Relaxed point defects in N7Mg3Li15 (P3m1)

Each is one defect in a periodic cell, named by the atoms that it adds and removes. Nearby atoms may have rearranged, and its site needn't be the most stable one. Unless it was free, the lattice is the bulk crystal's, which may come from another functional.

One Li vacancy (Li104Mg21N49, charge -1), loosely relaxed in r2SCAN:
174
Lattice="-7.0546 -6.1095 0 -8.8182 3.0547 0 0 0 -21.1854" pbc="T T T"
Mg -10.585 -4.066 -20.661
Mg -7.052 -4.072 -20.66
Mg -12.349 -1.023 -20.66
Mg -8.821 -1.007 -20.657
Mg -5.284 -1.017 -20.665
Mg -1.752 -1.016 -20.658
Mg -7.056 2.037 -20.655
Mg -12.342 -3.06 -18.948
Mg -8.819 -3.059 -18.94
Mg -5.287 -3.059 -18.945
Mg -10.573 -0.005 -18.946
Mg -7.06 0.001 -18.946
Mg -3.533 -0.005 -18.944
Mg -8.824 3.045 -18.947
N -10.581 -4.078 -18.451
N -7.053 -4.079 -18.45
N -8.816 -1.025 -18.451
N -5.298 -1.021 -18.453
N -12.342 -1.02 -18.449
N -1.771 -1.022 -18.449
N -7.054 2.039 -18.446
Li -8.826 -5.087 -17.469
Li -14.106 -2.034 -17.458
Li -10.582 -2.032 -17.472
Li -7.058 -2.046 -17.472
Li -3.522 -2.029 -17.47
Li -8.811 1.017 -17.475
Li -5.292 1.009 -17.469
Li -10.602 -4.057 -16.343
Li -7.056 -4.083 -16.343
Li -12.348 -1.009 -16.343
Li -8.816 -1.019 -16.347
Li -5.297 -1.044 -16.344
Li -1.739 -1.009 -16.342
Li -7.046 2.037 -16.342
N -8.818 -5.085 -15.46
N -10.579 -2.029 -15.462
N -7.057 -2.038 -15.461
N -3.524 -2.033 -15.461
N -8.814 1.017 -15.463
N -5.293 1.019 -15.46
N -14.106 -2.033 -15.432
Mg -8.817 -3.049 -14.852
Mg -10.582 0.003 -14.852
Mg -7.056 0.001 -14.852
Mg -3.527 0.003 -14.864
Mg -15.852 -3.052 -14.818
Mg -5.298 -3.069 -14.818
Mg -12.353 -3.033 -14.818
Li -8.799 -5.121 -13.462
Li -3.556 -2.039 -13.461
Li -5.274 1.053 -13.462
Li -10.555 -2.031 -13.449
Li -7.073 -2.014 -13.448
Li -8.828 0.995 -13.449
Li -14.109 -2.034 -13.203
Li -10.525 -4.093 -12.564
Li -7.044 -4.069 -12.554
N -12.279 -3.09 -12.591
N -8.798 -3.058 -12.55
N -5.294 -2.975 -12.59
Li -1.809 -1.052 -12.559
Li -12.35 -1.026 -12.552
Li -5.297 -0.956 -12.568
N -10.598 -0.014 -12.552
N -7.063 0.024 -12.551
N -0.066 -0.037 -12.59
Li -7.059 2.05 -12.555
N -3.528 0.002 -12.538
Li -8.818 -1.015 -12.44
Li -8.756 -5.18 -11.356
Li -3.642 -2.042 -11.353
Li -5.238 1.113 -11.357
Li -10.642 -2.147 -11.34
Li -6.926 -2.032 -11.34
Li -8.875 1.122 -11.34
Li -5.31 -3.552 -10.666
Li -15.441 -2.821 -10.662
Li -12.764 -2.8 -10.664
Li -8.758 -3.08 -10.475
Li -10.636 -0.037 -10.477
Li -7.056 0.066 -10.474
Li -3.524 0.001 -10.443
Li -1.682 -0.967 -9.45
N -8.865 -5.043 -9.364
Li -10.666 -4.034 -9.447
N -3.452 -2.017 -9.362
Li -5.283 -1.114 -9.445
Li -8.818 -1.019 -9.38
N -5.304 0.948 -9.364
Li -7.109 -4.068 -9.256
N -7.082 -2.062 -9.346
N -14.107 -2.037 -9.309
N -10.581 -1.997 -9.347
Li -12.31 -0.979 -9.26
N -8.775 1 -9.346
Li -7.032 1.985 -9.258
Li -5.313 -3.053 -8.364
Li -12.33 -3.034 -8.36
Li -8.808 3.034 -8.36
Li -8.918 -3.044 -8.299
Li -7.014 -0.091 -8.301
Li -3.524 -0.002 -8.311
Li -10.524 0.087 -8.301
Li -8.818 -5.09 -7.323
Li -7.082 -2.101 -7.302
Li -14.108 -2.035 -7.294
Li -10.619 -1.973 -7.303
Li -3.526 -2.037 -7.322
Li -8.744 1.023 -7.302
Li -5.288 1.015 -7.324
Li -10.584 -4.058 -6.256
Li -5.298 -1.024 -6.254
Li -1.751 -1.02 -6.257
Li -7.058 -4.087 -6.215
N -8.82 -3.054 -6.225
N -5.303 -3.056 -6.242
N -12.345 -3.044 -6.241
Li -12.356 -1.005 -6.216
Li -8.816 -1.016 -6.238
N -10.585 0.001 -6.225
N -7.055 0.003 -6.225
N -3.529 0.002 -6.227
Li -7.037 2.044 -6.216
N -8.814 3.049 -6.241
Li -8.842 -5.097 -5.152
Li -3.515 -2.015 -5.151
Li -5.275 0.998 -5.152
Li -14.108 -2.038 -5.135
Li -10.572 -2.042 -5.142
Li -7.055 -2.028 -5.141
Li -8.825 1.012 -5.141
Li -12.338 -3.066 -4.18
Li -8.815 -3.064 -4.173
Li -5.286 -3.045 -4.181
Li -10.59 -0.002 -4.173
Li -7.05 0.007 -4.173
Li -3.528 0 -4.166
Li -0.013 -0.002 -4.18
N -8.815 -5.096 -3.091
Li -10.58 -4.078 -3.07
Li -7.052 -4.077 -3.076
N -14.107 -2.04 -3.091
N -10.579 -2.041 -3.087
N -7.051 -2.04 -3.087
N -3.526 -2.04 -3.091
Li -12.347 -1.025 -3.076
Li -8.818 -1.023 -3.08
Li -5.292 -1.022 -3.071
Li -1.765 -1.025 -3.072
N -8.816 1.015 -3.086
N -5.287 1.015 -3.091
Li -7.056 2.033 -3.076
Li -12.348 -3.056 -2.027
Li -8.815 -3.052 -2.021
Li -5.291 -3.059 -2.026
Li -10.58 -0.005 -2.022
Li -7.059 -0.002 -2.022
Li -3.526 -0.002 -2.019
Li -8.816 3.053 -2.026
Li -8.812 -5.09 -0.967
Li -14.108 -2.038 -0.968
Li -10.583 -2.041 -0.968
Li -7.051 -2.038 -0.968
Li -3.527 -2.04 -0.968
Li -8.818 1.017 -0.965
Li -5.29 1.014 -0.967
N -7.049 -6.106 -0.021
N -12.349 -3.057 -0.023
N -5.289 -3.053 -0.02
N -8.815 -3.049 -0.014
N -10.588 0 -0.018
N -7.05 0 -0.018
N -3.518 0.002 -0.015

One Mg vacancy (Li105Mg20N49, charge -2), loosely relaxed in r2SCAN:
174
Lattice="-7.0546 -6.1095 0 -8.8182 3.0547 0 0 0 -21.1854" pbc="T T T"
Mg -10.576 -4.073 -20.657
Mg -12.345 -1.023 -20.651
Mg -8.822 -1.01 -20.659
Mg -7.028 -4.061 -20.639
Mg -5.291 -1.013 -20.647
Mg -1.776 -0.999 -20.641
Mg -7.062 2.013 -20.64
Mg -10.601 -0.001 -18.951
Mg -12.345 -3.073 -18.945
Mg -8.804 -3.049 -18.946
Mg -5.255 -3.05 -18.888
Mg -7.06 -0.044 -18.889
Mg -3.553 0.022 -18.891
Mg -8.819 3.049 -18.911
N -7.046 -4.085 -18.475
N -10.576 -4.048 -18.486
N -12.327 -1.042 -18.481
N -8.846 -1.025 -18.487
N -5.29 -1.023 -18.452
N -1.764 -1.012 -18.477
N -7.065 2.024 -18.476
Li -8.859 -5.052 -17.494
Li -14.056 -2.023 -17.495
Li -10.577 -2.036 -17.475
Li -8.838 0.967 -17.494
Li -7.045 -2.241 -17.36
Li -3.355 -1.923 -17.355
Li -5.465 1.102 -17.363
Li -10.593 -4.075 -16.35
Li -12.336 -1.011 -16.349
Li -8.811 -1.021 -16.349
Li -5.294 -1.021 -16.339
Li -7.046 -4.466 -16.121
Li -1.43 -0.814 -16.119
Li -7.38 2.215 -16.13
N -8.944 -5.014 -15.534
N -13.981 -1.964 -15.536
N -10.576 -2.034 -15.453
N -8.821 0.88 -15.535
N -7.034 -2.046 -15.407
N -3.527 -2.02 -15.402
N -5.309 1.015 -15.405
Mg -8.819 -3.053 -14.86
Mg -12.342 -3.045 -14.856
Mg -10.576 0.002 -14.859
Mg -3.532 0.022 -14.851
Mg -5.273 -3.063 -14.846
Mg -7.073 -0.013 -14.849
Li -8.332 -5.406 -13.801
Li -14.63 -2.305 -13.807
Li -8.783 1.603 -13.803
Li -10.579 -2.036 -13.459
Li -7.043 -2.064 -13.442
Li -3.51 -2.014 -13.439
Li -5.319 1.027 -13.442
Li -10.428 -4.136 -12.727
Li -12.481 -1.116 -12.731
Li -8.836 -0.852 -12.723
N -12.268 -3.126 -12.508
N -5.337 -3.03 -12.474
N -8.794 -2.948 -12.512
Li -5.289 -1.015 -12.52
N -10.687 -0.033 -12.508
N -7.017 0.03 -12.482
N -3.524 -0.047 -12.482
Li -7.088 -4.008 -12.43
Li -1.803 -1.079 -12.429
N 0 0 -12.38
Li -6.979 2.037 -12.426
Li -8.827 -5.138 -11.51
Li -14.144 -2.008 -11.512
Li -8.774 1.034 -11.514
Li -3.592 -2.21 -11.391
Li -10.586 -2.035 -11.449
Li -7.16 -1.901 -11.395
Li -5.114 1.044 -11.393
Li -8.846 -3.078 -10.498
Li -5.42 -3.066 -10.463
Li -12.354 -3.02 -10.494
Li -3.457 -0.109 -10.466
Li -10.545 -0.01 -10.494
Li -7.001 0.114 -10.467
Li -8.818 3.053 -10.419
N -8.824 -5.11 -9.358
Li -10.587 -4.098 -9.41
Li -7.084 -4.085 -9.355
N -14.116 -2.025 -9.359
N -10.58 -2.039 -9.357
Li -12.361 -1.007 -9.411
Li -8.798 -1.016 -9.41
Li -5.292 -1.022 -9.394
Li -1.743 -1.041 -9.355
N -8.799 1.016 -9.36
Li -7.048 2.06 -9.355
N -7.053 -2.046 -9.34
N -3.518 -2.036 -9.338
N -5.295 1.018 -9.34
Li -12.316 -3.049 -8.31
Li -8.839 -3.033 -8.312
Li -5.282 -3.048 -8.296
Li -10.594 -0.03 -8.31
Li -7.052 -0.014 -8.298
Li -3.539 0.002 -8.297
Li -0.001 -0.001 -8.269
Li -8.833 -5.078 -7.319
Li -14.088 -2.032 -7.32
Li -10.581 -2.039 -7.309
Li -7.062 -2.049 -7.313
Li -3.514 -2.038 -7.312
Li -8.822 0.995 -7.321
Li -5.296 1.028 -7.313
Li -10.586 -4.073 -6.228
Li -7.054 -4.076 -6.233
N -12.348 -3.052 -6.235
N -8.824 -3.056 -6.235
N -5.293 -3.055 -6.226
Li -12.343 -1.014 -6.228
Li -8.816 -1.021 -6.228
Li -5.291 -1.018 -6.243
Li -1.76 -1.016 -6.234
N -10.581 -0.002 -6.235
N -7.058 -0.001 -6.227
N -3.53 0 -6.227
N -0.003 0 -6.225
Li -7.057 2.039 -6.234
Li -8.82 -5.099 -5.145
Li -14.111 -2.035 -5.144
Li -10.581 -2.039 -5.142
Li -7.044 -2.039 -5.142
Li -3.531 -2.031 -5.142
Li -8.813 1.016 -5.145
Li -5.295 1.007 -5.142
Li -12.349 -3.06 -4.175
Li -8.815 -3.058 -4.175
Li -5.287 -3.053 -4.167
Li -10.583 0.001 -4.176
Li -7.055 -0.008 -4.168
Li -3.534 0 -4.167
Li -8.819 3.052 -4.17
N -8.814 -5.095 -3.1
Li -10.58 -4.077 -3.07
Li -7.052 -4.079 -3.071
N -14.107 -2.044 -3.1
N -10.58 -2.042 -3.103
N -7.054 -2.042 -3.1
N -3.524 -2.042 -3.101
Li -12.345 -1.027 -3.07
Li -8.822 -1.023 -3.07
Li -5.292 -1.024 -3.057
Li -1.766 -1.021 -3.072
N -8.818 1.015 -3.1
N -5.289 1.015 -3.1
Li -7.057 2.028 -3.071
Li -12.349 -3.068 -2.023
Li -8.808 -3.055 -2.022
Li -5.287 -3.066 -2.013
Li -10.59 0.005 -2.024
Li -7.065 -0.002 -2.014
Li -3.52 0.004 -2.013
Li -8.819 3.052 -2.021
Li -8.798 -5.083 -0.953
Li -14.108 -2.06 -0.954
Li -10.582 -2.039 -0.971
Li -8.834 1.028 -0.954
Li -7.051 -2.041 -0.948
Li -3.526 -2.036 -0.949
Li -5.292 1.012 -0.949
N -7.051 -6.105 -0.031
N -12.349 -3.061 -0.038
N -8.811 -3.053 -0.036
N -5.273 -3.046 -0.032
N -10.584 0.007 -0.041
N -7.056 -0.013 -0.033
N -3.534 0.007 -0.032

One Mg vacancy (Li105Mg20N49, charge -1, atomic moments summing to 0.7 μB), loosely relaxed in r2SCAN:
174
Lattice="-7.0546 -6.1095 0 -8.8182 3.0547 0 0 0 -21.1854" pbc="T T T"
Mg -10.574 -4.068 -20.669
Mg -7.032 -4.067 -20.652
Mg -12.344 -1.023 -20.664
Mg -8.825 -1.012 -20.666
Mg -5.29 -1.018 -20.658
Mg -7.064 2.02 -20.655
Mg -1.77 -1.001 -20.647
Mg -12.336 -3.074 -18.957
Mg -8.805 -3.047 -18.952
Mg -10.599 0.006 -18.965
Mg -5.246 -3.029 -18.909
Mg -7.061 -0.031 -18.915
Mg -3.557 0.015 -18.922
Mg -0.004 -0.002 -18.93
N -10.573 -4.057 -18.477
N -7.034 -4.075 -18.461
N -12.329 -1.039 -18.472
N -8.842 -1.023 -18.476
N -1.766 -1.005 -18.457
N -7.064 2.033 -18.462
N -5.296 -1.01 -18.446
Li -8.866 -5.062 -17.523
Li -14.052 -2.022 -17.532
Li -10.583 -2.027 -17.502
Li -8.839 0.965 -17.523
Li -7.04 -2.175 -17.406
Li -3.37 -1.919 -17.38
Li -5.424 1.081 -17.399
Li -10.589 -4.053 -16.38
Li -12.33 -0.982 -16.382
Li -8.797 -1.018 -16.38
Li -5.291 -1.022 -16.361
Li -7.051 -4.337 -16.236
Li -1.416 -0.813 -16.158
Li -7.324 2.184 -16.213
N -8.939 -5.015 -15.538
N -13.986 -1.971 -15.542
N -10.606 -2.03 -15.452
N -8.813 0.876 -15.538
N -7.045 -2.055 -15.415
N -3.534 -2.038 -15.407
N -5.298 1.007 -15.411
Mg -12.352 -3.076 -14.811
Mg -8.823 -3.058 -14.821
Mg -5.287 -3.054 -14.807
Mg -10.584 0.004 -14.823
Mg -7.07 -0.029 -14.816
Mg -3.532 0.001 -14.823
Li -8.357 -5.415 -13.774
Li -14.645 -2.304 -13.792
Li -8.777 1.581 -13.778
Li -7.049 -2.065 -13.424
Li -10.59 -2.035 -13.434
Li -3.517 -2.02 -13.42
Li -5.315 1 -13.424
Li -10.425 -4.14 -12.704
Li -12.485 -1.125 -12.705
Li -8.842 -0.854 -12.695
N -12.267 -3.134 -12.535
N -5.339 -3.039 -12.507
N -8.799 -2.946 -12.534
Li -5.291 -1.023 -12.487
N -10.694 -0.038 -12.526
N -7.022 0.023 -12.509
N -3.523 -0.049 -12.51
Li -7.096 -4.013 -12.41
Li -1.803 -1.088 -12.407
Li -6.977 2.031 -12.41
N -8.821 3.051 -12.379
Li -8.822 -5.151 -11.486
Li -14.157 -2.014 -11.498
Li -8.771 1.042 -11.492
Li -3.586 -2.23 -11.378
Li -10.587 -2.036 -11.426
Li -7.177 -1.898 -11.383
Li -5.1 1.057 -11.382
Li -8.845 -3.085 -10.485
Li -5.426 -3.067 -10.461
Li -12.363 -3.019 -10.484
Li -3.461 -0.118 -10.462
Li -10.539 -0.007 -10.48
Li -6.993 0.115 -10.463
Li -8.817 3.051 -10.404
N -8.825 -5.111 -9.373
Li -10.588 -4.099 -9.399
N -14.115 -2.025 -9.376
N -10.579 -2.041 -9.365
N -7.052 -2.049 -9.356
N -3.518 -2.037 -9.354
Li -12.36 -1.007 -9.399
Li -8.797 -1.018 -9.398
Li -5.292 -1.024 -9.381
N -8.798 1.014 -9.375
N -5.294 1.017 -9.357
Li -7.083 -4.086 -9.34
Li -1.744 -1.042 -9.34
Li -7.048 2.059 -9.34
Li -12.311 -3.046 -8.302
Li -8.845 -3.033 -8.303
Li -5.279 -3.05 -8.292
Li -10.593 -0.036 -8.3
Li -7.054 -0.017 -8.294
Li -3.54 0.005 -8.293
Li -0.002 -0.002 -8.258
Li -8.835 -5.079 -7.314
Li -7.061 -2.054 -7.31
Li -14.087 -2.031 -7.315
Li -10.58 -2.039 -7.298
Li -3.512 -2.036 -7.309
Li -8.821 0.993 -7.315
Li -5.3 1.028 -7.31
Li -10.587 -4.074 -6.221
Li -7.055 -4.077 -6.227
N -12.349 -3.052 -6.239
N -8.824 -3.057 -6.238
N -5.294 -3.056 -6.231
Li -12.343 -1.013 -6.222
Li -8.814 -1.022 -6.221
Li -5.291 -1.018 -6.24
Li -1.76 -1.017 -6.228
N -10.581 -0.002 -6.238
N -7.058 -0.001 -6.232
N -3.53 0 -6.231
N -0.003 0 -6.227
Li -7.057 2.039 -6.227
Li -8.819 -5.098 -5.14
Li -14.111 -2.035 -5.141
Li -10.581 -2.039 -5.134
Li -7.043 -2.038 -5.139
Li -3.532 -2.03 -5.138
Li -8.814 1.017 -5.141
Li -5.295 1.006 -5.14
Li -12.351 -3.061 -4.174
Li -8.814 -3.058 -4.174
Li -5.287 -3.054 -4.166
Li -10.583 0.004 -4.174
Li -7.055 -0.006 -4.166
Li -3.533 0.001 -4.165
Li -8.819 3.053 -4.169
N -8.813 -5.093 -3.094
Li -10.58 -4.076 -3.07
Li -7.051 -4.077 -3.071
N -14.106 -2.043 -3.095
N -10.579 -2.04 -3.096
N -7.053 -2.04 -3.094
N -3.524 -2.04 -3.094
Li -12.345 -1.026 -3.072
Li -8.822 -1.022 -3.071
Li -5.291 -1.022 -3.06
Li -1.765 -1.02 -3.072
N -8.818 1.015 -3.095
N -5.288 1.016 -3.095
Li -7.056 2.029 -3.071
Li -12.349 -3.065 -2.025
Li -8.809 -3.055 -2.024
Li -5.286 -3.061 -2.013
Li -10.589 0.006 -2.025
Li -7.061 -0.002 -2.014
Li -3.522 0.005 -2.013
Li -8.819 3.052 -2.022
Li -8.798 -5.082 -0.962
Li -14.11 -2.056 -0.965
Li -10.582 -2.038 -0.978
Li -7.053 -2.042 -0.959
Li -3.526 -2.036 -0.954
Li -8.829 1.022 -0.962
Li -5.291 1.017 -0.957
N -7.052 -6.106 -0.024
N -12.35 -3.061 -0.027
N -8.806 -3.054 -0.025
N -5.279 -3.05 -0.019
N -10.584 0.009 -0.031
N -7.054 -0.01 -0.019
N -3.532 0.007 -0.019

One interstitial N atom (Li105Mg21N50, charge +1, atomic moments summing to 1.3 μB), relaxed in r2SCAN:
176
Lattice="-7.0546 -6.1095 0 -8.8182 3.0547 0 0 0 -21.1854" pbc="T T T"
N -15.858 -3.05 -21.134
N -5.282 -3.059 -21.135
N -12.348 -3.05 -21.136
Mg -10.587 -4.063 -20.616
Mg -7.093 -4.047 -20.601
Mg -12.29 -0.991 -20.601
Mg -8.814 -1.017 -20.607
Mg -5.279 -1.028 -20.614
Mg -1.747 -1.009 -20.615
Mg -7.047 1.983 -20.599
Mg -7.041 -6.098 -18.909
Mg -5.281 -3.06 -18.91
Mg -12.347 -3.045 -18.91
Mg -8.834 -3.047 -18.885
Mg -10.558 0.02 -18.886
Mg -7.04 -0.016 -18.883
Mg -3.518 0.004 -18.908
N -10.588 -4.073 -18.431
N -7.059 -4.059 -18.427
N -12.326 -1.006 -18.426
N -8.81 -1.015 -18.432
N -5.275 -1.021 -18.431
N -1.754 -1.006 -18.431
N -7.049 2.028 -18.426
Li -8.809 -5.095 -17.465
Li -7.041 -2.052 -17.457
Li -14.102 -2.029 -17.456
Li -10.593 -2.025 -17.458
Li -3.526 -2.027 -17.463
Li -8.795 1.037 -17.458
Li -5.278 1.03 -17.463
Li -10.567 -4.073 -16.354
Li -8.809 -1.015 -16.357
Li -5.285 -1.009 -16.355
Li -1.758 -1.019 -16.354
Li -7.053 -4.075 -16.349
Li -12.339 -1.008 -16.349
Li -7.041 2.038 -16.349
N -8.811 -5.087 -15.457
N -14.102 -2.031 -15.465
N -10.57 -2.03 -15.457
N -7.048 -2.03 -15.456
N -3.517 -2.031 -15.456
N -8.809 1.023 -15.455
N -5.282 1.023 -15.457
Mg -15.867 -3.051 -14.872
Mg -12.334 -3.047 -14.877
Mg -8.81 -3.049 -14.872
Mg -5.285 -3.046 -14.874
Mg -10.572 0.005 -14.872
Mg -7.046 0.006 -14.872
Mg -3.52 0.005 -14.874
Li -8.813 -5.087 -13.482
Li -14.094 -2.029 -13.503
Li -10.576 -2.033 -13.481
Li -7.043 -2.028 -13.48
Li -3.521 -2.033 -13.481
Li -8.811 1.024 -13.48
Li -5.278 1.028 -13.481
N -7.046 -6.101 -12.56
Li -10.575 -4.066 -12.56
Li -7.048 -4.063 -12.579
N -12.34 -3.047 -12.563
N -5.284 -3.049 -12.562
Li -12.333 -1.009 -12.566
Li -8.808 -1.012 -12.562
Li -5.279 -1.012 -12.564
Li -1.753 -1.008 -12.567
Li -7.046 2.04 -12.574
N -8.813 -3.047 -12.54
N -10.573 0.009 -12.539
N -7.047 0.005 -12.541
N -3.52 0.007 -12.541
Li -14.108 -2.037 -11.461
Li -8.805 -5.078 -11.406
Li -10.564 -2.035 -11.406
Li -7.04 -2.031 -11.405
Li -3.505 -2.026 -11.404
Li -8.818 1.02 -11.407
Li -5.29 1.013 -11.403
Li -5.272 -3.084 -10.514
Li -15.841 -3.037 -10.508
Li -12.364 -3.033 -10.515
Li -8.804 -3.039 -10.475
Li -10.568 -0.006 -10.473
Li -7.063 0.001 -10.477
Li -3.515 0.011 -10.482
N -14.096 -2.035 -9.483
N -8.805 -5.091 -9.393
Li -10.563 -4.075 -9.411
Li -7.044 -4.067 -9.403
N -10.565 -2.037 -9.393
N -7.043 -2.03 -9.391
N -3.516 -2.035 -9.391
Li -12.331 -1.02 -9.397
Li -8.809 -1.016 -9.379
Li -5.282 -1.009 -9.417
Li -1.762 -1.022 -9.41
N -8.81 1.019 -9.393
N -5.276 1.021 -9.391
Li -7.049 2.035 -9.402
Li -12.298 -3.092 -8.364
Li -5.275 -2.997 -8.365
Li -0.041 -0.009 -8.358
Li -8.81 -3.05 -8.306
Li -10.573 0.009 -8.301
Li -7.036 -0.001 -8.306
Li -3.521 0.001 -8.311
Li -14.092 -2.03 -7.534
Li -8.807 1.053 -7.35
Li -8.809 -5.094 -7.344
Li -10.598 -2.06 -7.35
Li -7.012 -2.043 -7.346
Li -3.535 -2.033 -7.341
Li -5.272 1.029 -7.339
N -7.048 -6.102 -6.334
Li -10.586 -4.062 -6.261
Li -7.069 -4.056 -6.286
N -5.283 -3.054 -6.34
N -12.341 -3.048 -6.339
Li -12.312 -0.997 -6.281
Li -8.808 -1.013 -6.322
Li -5.282 -1.028 -6.263
Li -1.742 -1.006 -6.275
Li -7.043 2.017 -6.281
N -8.825 -3.044 -6.242
N -10.562 0.013 -6.238
N -7.047 -0.009 -6.241
N -3.521 0.004 -6.238
Li -14.101 -2.033 -5.549
Li -8.851 -5.057 -5.176
Li -10.514 -1.979 -5.182
Li -7.123 -2.014 -5.175
Li -3.452 -2.003 -5.171
Li -8.801 0.946 -5.183
Li -5.296 0.956 -5.171
Li -12.265 -3.083 -4.306
Li -5.283 -2.975 -4.308
Li -8.868 3.009 -4.303
Li -8.837 -3.055 -4.174
Li -10.561 0.014 -4.171
Li -7.049 -0.011 -4.175
Li -3.519 0.012 -4.176
N -14.097 -2.034 -3.736
N -8.786 -5.097 -3.102
Li -10.576 -4.076 -3.069
Li -7.095 -4.046 -3.08
N -7.031 -2.055 -3.1
N -3.534 -2.051 -3.099
N -10.595 -2.039 -3.104
Li -12.289 -0.989 -3.071
Li -8.812 -1.02 -3.061
Li -5.282 -1.016 -3.084
Li -1.759 -1.015 -3.081
N -8.802 1.038 -3.104
N -5.287 1.04 -3.101
Li -7.045 1.978 -3.07
N -14.105 -2.04 -2.455
Li -8.82 -3.057 -2.003
Li -10.568 0.024 -2.001
Li -7.034 -0.017 -2.001
Li -3.521 -0.007 -2.006
Li -12.272 -3.093 -1.916
Li -5.286 -2.969 -1.92
Li -0.065 -0.037 -1.917
Li -8.843 -5.072 -0.916
Li -10.547 -2.011 -0.921
Li -7.08 -2.029 -0.914
Li -3.489 -2.022 -0.914
Li -8.798 0.982 -0.918
Li -5.284 0.983 -0.916
Li -14.105 -2.035 -0.595
N -8.83 -3.042 -0.011
N -10.554 0.016 -0.01
N -7.044 -0.024 -0.009
N -3.518 0.003 -0.01
